Relaxed surfaces of YZrBi (I4/mmm)

Miller indices refer to the conventional cell with roughly a = 4.3 Å, c = 16.8 Å. A slab's termination, or an adsorbate's site, needn't be the most stable one. Unless it was free, the lattice is the bulk crystal's, which may come from another functional.

A (001) slab with Bi2Y2 beyond the crystal's formula (4 Bi, 4 Y and 2 Zr atoms), relaxed in PBEsol:
10
Lattice="4.2728 0 0 0 4.2728 0 0 0 27.5882" pbc="T T F"
Bi 0 0 7.721
Y 2.136 2.136 8.307
Y 0 0 10.855
Bi 2.136 2.136 11.532
Zr 2.136 0 13.794
Zr 0 2.136 13.794
Bi 2.136 2.136 16.056
Y 0 0 16.733
Y 2.136 2.136 19.282
Bi 0 0 19.867

A (001) slab (4 Bi, 4 Y and 4 Zr atoms), relaxed in PBEsol:
12
Lattice="4.2728 0 0 0 4.2728 0 0 0 29.6252" pbc="T T F"
Y 0 0 7.906
Bi 2.136 2.136 8.338
Zr 2.136 0 10.614
Zr 0 2.136 10.614
Bi 2.136 2.136 12.875
Y 0 0 13.575
Y 2.136 2.136 16.05
Bi 0 0 16.751
Zr 2.136 0 19.011
Zr 0 2.136 19.011
Bi 0 0 21.287
Y 2.136 2.136 21.719

A (001) slab with Bi2Zr4 beyond the crystal's formula (8 Bi, 6 Y and 10 Zr atoms), relaxed in PBEsol:
24
Lattice="4.2728 0 0 0 8.5457 0 0 0 29.6252" pbc="T T F"
Y 0 4.274 7.934
Bi 2.136 2.116 8.292
Bi 2.136 6.43 8.295
Zr 0 -0.001 8.4
Zr 2.136 0.002 10.599
Zr 0 2.142 10.593
Zr 2.136 4.271 10.597
Zr 0 6.403 10.593
Bi 2.136 2.139 12.88
Bi 2.136 6.407 12.876
Y 0 0 13.578
Y 0 4.274 13.576
Y 2.136 2.136 16.049
Y 2.136 6.409 16.047
Bi 0 0.002 16.749
Bi 0 4.27 16.746
Zr 2.136 0.006 19.032
Zr 0 2.138 19.029
Zr 2.136 4.267 19.033
Zr 0 6.407 19.026
Zr 2.136 6.41 21.225
Bi 0 4.293 21.333
Bi 0 8.525 21.33
Y 2.136 2.136 21.691
